Relaxed structures: Pnnm InS(010) on I4/mmm Bi2O2Te(103)

4 cells of InS(010) on 2 of Bi2O2Te(103), with [001] along [010]; the film is strained by +0.6% and −2.9% in the plane and +1.3% along its normal. The learned potential PET-MAD placed the film on the substrate, for up to three pairs of terminations. DFT then relaxed up to 6 Å on each side of the interface, with the rest of the substrate held and the rest of the film rigid, and the same atoms of each slab alone.

The interface (32 Bi, 40 In, 32 O, 40 S and 16 Te atoms), relaxed in r2SCAN+rVV10:
160
Lattice="3.9797 0 0 0 17.4279 0 0 0 64" pbc="T T F"
O 1.978 6.606 7.519
O 3.967 15.32 7.519
Bi 1.98 4.42 8.036
Bi 3.97 13.134 8.036
Te 3.973 1.726 8.14
Te 1.983 10.44 8.14
Bi 3.947 7.449 8.294
Bi 1.957 16.163 8.294
O 3.97 5.284 8.822
O 1.98 13.998 8.822
O 1.986 4.036 10.236
O 3.976 12.75 10.236
Bi 1.992 1.733 10.681
Bi 0.002 10.447 10.681
Te 1.998 7.667 10.922
Te 0.008 16.381 10.922
Bi 3.977 4.835 11.175
Bi 1.987 13.549 11.175
O 0.002 2.665 11.684
O 1.991 11.379 11.684
O 1.99 1.242 13.104
O 0 9.956 13.104
Bi 0 7.698 13.712
Bi 1.99 16.412 13.712
Te 1.99 4.917 13.829
Te 0 13.631 13.829
Bi 0 2.137 13.946
Bi 1.99 10.851 13.946
O 1.99 8.593 14.553
O 0 17.307 14.553
O 0 7.23 16.003
O 1.99 15.944 16.003
Bi 0 4.971 16.611
Bi 1.99 13.685 16.611
Te 1.99 2.191 16.728
Te 0 10.905 16.728
Bi 1.99 8.125 16.845
Bi 0 16.839 16.845
O 1.99 5.867 17.453
O 0 14.581 17.453
O 0 4.503 18.902
O 1.99 13.217 18.902
Bi 0 2.245 19.51
Bi 1.99 10.959 19.51
Te 0 8.179 19.627
Te 1.99 16.893 19.627
Bi 1.99 5.399 19.744
Bi 0 14.113 19.744
O 1.99 3.14 20.352
O 0 11.854 20.352
O 0 1.777 21.801
O 1.99 10.491 21.801
Bi 1.99 8.233 22.409
Bi 0 16.947 22.409
Te 0 5.453 22.526
Te 1.99 14.167 22.526
Bi 1.99 2.672 22.643
Bi 0 11.386 22.643
O 1.99 0.414 23.251
O 0 9.128 23.251
O 2.008 7.81 24.698
O 3.963 16.523 24.697
Bi 2.081 5.519 25.302
Bi 3.887 14.233 25.302
Te 0.063 2.697 25.487
Bi 0.058 8.707 25.482
Te 1.927 11.411 25.487
Bi 1.933 17.422 25.482
O 0.066 6.438 26.036
O 1.922 15.153 26.034
O 2.145 5.168 27.569
O 3.823 13.882 27.569
Bi 0.099 5.983 28.345
Bi 1.89 14.699 28.344
Bi 2.123 2.776 28.497
Bi 3.845 11.491 28.498
Te 0.318 0.243 28.622
Te 1.667 8.957 28.624
O 0.315 3.952 29.271
O 1.671 12.668 29.272
S 3.064 6.385 31.013
S 2.894 15.101 31.015
S 2.335 2.268 31.098
S 3.629 10.984 31.099
In 1.059 8.055 31.347
In 0.92 16.771 31.346
In 0.294 3.842 31.486
In 1.69 12.557 31.487
In 0.915 0.371 33.979
In 0.948 4.799 34.012
In 1.059 9.085 33.979
In 1.028 13.513 34.012
S 2.917 1.974 34.349
S 3.037 10.687 34.349
S 2.928 6.408 34.372
S 3.028 15.123 34.372
S 0.988 4.187 36.452
S 0.988 8.544 36.452
S 0.988 12.901 36.452
S 0.988 17.258 36.452
In 2.979 2.602 36.818
In 2.979 6.959 36.818
In 2.979 11.316 36.818
In 2.979 15.673 36.818
In 2.976 1.648 39.423
In 2.976 6.005 39.423
In 2.976 10.362 39.423
In 2.976 14.719 39.423
S 0.989 0.064 39.788
S 0.989 4.421 39.788
S 0.989 8.778 39.788
S 0.989 13.135 39.788
S 2.978 2.238 41.878
S 2.978 6.595 41.878
S 2.978 10.952 41.878
S 2.978 15.309 41.878
In 0.986 3.825 42.239
In 0.986 8.182 42.239
In 0.986 12.539 42.239
In 0.986 16.896 42.239
In 0.99 0.425 44.844
In 0.99 4.782 44.844
In 0.99 9.139 44.844
In 0.99 13.496 44.844
S 2.978 2.009 45.207
S 2.978 6.366 45.207
S 2.978 10.723 45.207
S 2.978 15.08 45.207
S 0.988 4.187 47.295
S 0.988 8.544 47.295
S 0.988 12.901 47.295
S 0.988 17.258 47.295
In 2.979 2.602 47.661
In 2.979 6.959 47.661
In 2.979 11.316 47.661
In 2.979 15.673 47.661
In 2.976 1.648 50.266
In 2.976 6.005 50.266
In 2.976 10.362 50.266
In 2.976 14.719 50.266
S 0.989 0.064 50.631
S 0.989 4.421 50.631
S 0.989 8.778 50.631
S 0.989 13.135 50.631
S 2.978 2.236 52.737
S 2.978 6.593 52.737
S 2.978 10.95 52.737
S 2.978 15.307 52.737
In 0.988 3.822 53.078
In 0.988 8.179 53.078
In 0.988 12.536 53.078
In 0.988 16.893 53.078
In 0.975 0.739 55.545
In 0.975 5.096 55.545
In 0.975 9.453 55.545
In 0.975 13.81 55.545
S 2.968 1.823 56.496
S 2.968 6.18 56.496
S 2.968 10.537 56.496
S 2.968 14.894 56.496

The strained slab of Pnnm InS(010) alone (40 In and 40 S atoms), relaxed in r2SCAN+rVV10:
80
Lattice="3.9797 0 0 0 17.4279 0 0 0 40.32" pbc="T T F"
S 2.369 8.188 6.908
S 3.855 11.717 7.211
S 2.277 15.427 7.249
S 3.819 1.826 7.663
In 0.37 9.085 7.954
In 1.861 12.896 8.169
In 0.27 16.652 8.24
In 1.824 2.77 8.987
In 0.91 9.163 10.746
In 1.076 4.815 10.799
In 1.083 13.295 10.825
In 0.97 17.31 10.83
S 3.058 6.361 11.114
S 2.957 1.681 11.178
S 2.916 10.809 11.212
S 3.02 15.029 11.223
S 0.982 4.158 13.282
S 0.982 8.515 13.282
S 0.982 12.872 13.282
S 0.982 17.229 13.282
In 2.974 2.574 13.647
In 2.974 6.931 13.647
In 2.974 11.288 13.647
In 2.974 15.645 13.647
In 2.97 1.619 16.253
In 2.97 5.976 16.253
In 2.97 10.333 16.253
In 2.97 14.69 16.253
S 0.983 0.036 16.617
S 0.983 4.393 16.617
S 0.983 8.75 16.617
S 0.983 13.107 16.617
S 2.973 2.21 18.708
S 2.973 6.567 18.708
S 2.973 10.924 18.708
S 2.973 15.281 18.708
In 0.981 3.796 19.069
In 0.981 8.153 19.069
In 0.981 12.51 19.069
In 0.981 16.867 19.069
In 0.984 0.397 21.674
In 0.984 4.754 21.674
In 0.984 9.111 21.674
In 0.984 13.468 21.674
S 2.972 1.981 22.036
S 2.972 6.338 22.036
S 2.972 10.695 22.036
S 2.972 15.052 22.036
S 0.982 4.158 24.125
S 0.982 8.515 24.125
S 0.982 12.872 24.125
S 0.982 17.229 24.125
In 2.974 2.574 24.491
In 2.974 6.931 24.491
In 2.974 11.288 24.491
In 2.974 15.645 24.491
In 2.97 1.619 27.096
In 2.97 5.976 27.096
In 2.97 10.333 27.096
In 2.97 14.69 27.096
S 0.983 0.036 27.461
S 0.983 4.393 27.461
S 0.983 8.75 27.461
S 0.983 13.107 27.461
S 2.972 2.208 29.567
S 2.972 6.565 29.567
S 2.972 10.922 29.567
S 2.972 15.279 29.567
In 0.982 3.793 29.907
In 0.982 8.15 29.907
In 0.982 12.507 29.907
In 0.982 16.864 29.907
In 0.97 0.71 32.375
In 0.97 5.067 32.375
In 0.97 9.424 32.375
In 0.97 13.781 32.375
S 2.962 1.794 33.325
S 2.962 6.151 33.325
S 2.962 10.508 33.325
S 2.962 14.865 33.325
